Relaxed surfaces of Gd2Sn2O7 (Fd-3m)

Miller indices refer to the conventional cell with roughly a = 10.5 Å. A slab's termination, or an adsorbate's site, needn't be the most stable one. Unless it was free, the lattice is the bulk crystal's, which may come from another functional.

A (210) slab (20 Gd, 70 O and 20 Sn atoms), relaxed in r2SCAN with the first 44 atoms held:
110
Lattice="10.4776 0 0 -5.2388 11.7144 0 0 0 28.4505" pbc="T T F"
Gd 2.619 2.343 11.975
Sn 7.858 2.343 11.975
Gd 0 8.2 11.975
Sn 5.239 8.2 11.975
O 9.168 0.77 12.191
O 1.31 0.216 12.376
O -1.31 6.443 12.56
O 1.723 6.443 12.56
O 6.136 6.443 12.56
O 6.549 0.955 12.745
O 3.929 0.401 12.93
Gd 0 4.686 13.146
Sn 5.239 4.686 13.146
Sn -2.619 10.543 13.146
Gd 2.619 10.543 13.146
O -3.929 8.97 13.362
O 3.929 8.416 13.547
O 1.31 2.929 13.732
O 4.342 2.929 13.732
O 8.755 2.929 13.732
O -1.31 9.155 13.917
O 1.31 8.601 14.101
Gd 0 1.171 14.318
Sn 5.239 1.171 14.318
Gd -2.619 7.029 14.318
Sn 2.619 7.029 14.318
O 3.929 5.456 14.534
O 6.549 4.902 14.719
O -3.516 11.129 14.903
O 0.897 11.129 14.903
O 3.929 11.129 14.903
O 1.31 5.641 15.088
O -1.31 5.087 15.273
Gd 2.619 3.514 15.489
Sn 7.858 3.514 15.489
Sn 0 9.371 15.489
Gd 5.239 9.371 15.489
O 6.549 1.942 15.705
O 3.929 1.388 15.89
O -0.897 7.614 16.075
O 3.516 7.614 16.075
O 6.549 7.614 16.075
O 9.168 2.127 16.259
O 1.31 1.572 16.444
O 6.267 2.247 7.783
O 9.146 2.684 8.332
Sn 7.67 1.13 8.56
Gd 5.075 6.754 8.729
O 3.628 5.261 8.985
O 1.254 11.14 8.95
O 6.485 5.328 9.126
O 3.867 11.554 9.218
Gd 5.298 3.376 9.438
O -3.855 10.631 9.442
Sn -0.12 3.252 9.712
Gd 2.507 9.503 9.781
O -1.426 7.684 9.901
Sn -2.618 9.216 9.87
O 1.43 7.527 10.079
O 0.903 1.726 10.336
O 6.946 1.795 10.301
O 6.441 7.893 10.329
O 4.036 1.846 10.37
O 3.988 7.414 10.57
O 1.167 4.388 10.721
Sn 2.547 5.924 10.689
Sn -5.194 11.656 10.717
Gd 5.283 0.147 10.875
Gd 7.738 5.849 10.869
O -1.374 3.832 11.166
O -1.61 10.033 11.361
O 4.331 9.951 11.366
O 1.307 9.993 11.488
O 3.757 4.573 11.692
O 6.54 3.918 11.795
Gd 5.196 5.853 16.487
Gd 2.601 11.668 16.624
Sn -0.017 5.889 16.688
Sn 2.697 0.015 16.833
O -1.282 10.134 16.868
O 1.366 9.612 16.951
O 6.886 4.168 17.195
O 0.974 4.092 17.391
O 3.883 4.107 17.399
O 4.034 9.823 17.496
Sn -0.015 2.375 17.715
Sn 2.659 8.307 17.848
O -3.817 10.398 17.783
Gd 5.288 2.208 17.863
O 1.439 6.652 17.899
Gd -2.539 8.143 18.145
O -1.413 5.876 18.161
O 9.678 0.622 18.285
O 4.078 6.808 18.386
O 6.762 0.543 18.512
O 3.771 0.708 18.455
Sn 7.82 4.512 18.937
Gd 2.621 5.109 18.925
Gd 0.139 10.283 18.895
Sn 5.106 10.483 19.093
O -1.093 3.133 19.256
O 6.793 6.204 19.374
O -1.267 8.901 19.525
O 2.051 9.19 19.489
O 6.716 3.061 19.735
O 5.834 8.704 19.803
Gd 8.238 1.235 19.989
Sn 5.103 6.92 20.105
O 4.351 11.338 20.669
O 3.835 5.646 20.789
